Relaxed crystal structures

CrO2Cl2 (Fmm2), relaxed in PBE:
{"group": "Fmm2", "cell": {"a": 12.322, "b": 8.871, "c": 5.984}, "sites": [["Cr", "4a", 0, 0, 0.5], ["O", "8c", 0, 0.1441, 0.6528], ["Cl", "8d", 0.1423, 0, 0.3005]]}

YSb2O4Cl (P21/c), relaxed in PBE:
{"group": "P2_1/c", "cell": {"a": 8.984, "b": 5.514, "c": 5.496, "beta": 90.01}, "sites": [["Y", "2a", 0, 0, 0], ["Cl", "2b", 0.5, 0, 0], ["Sb", "4e", 0.2848, 0.4697, 0.0468], ["O", "4e", 0.1739, 0.2179, 0.2687], ["O", "4e", 0.1282, 0.6845, 0.1755]]}

Ba3In2O5Cl2 (I4/mmm), relaxed in PBE:
{"group": "I4/mmm", "cell": {"a": 4.291, "c": 25.451}, "sites": [["Ba", "2b", 0, 0, 0.5], ["Ba", "4e", 0, 0, 0.3399], ["In", "4e", 0, 0, 0.0822], ["O", "2a", 0, 0, 0], ["O", "8g", 0, 0.5, 0.0937], ["Cl", "4e", 0, 0, 0.2043]]}
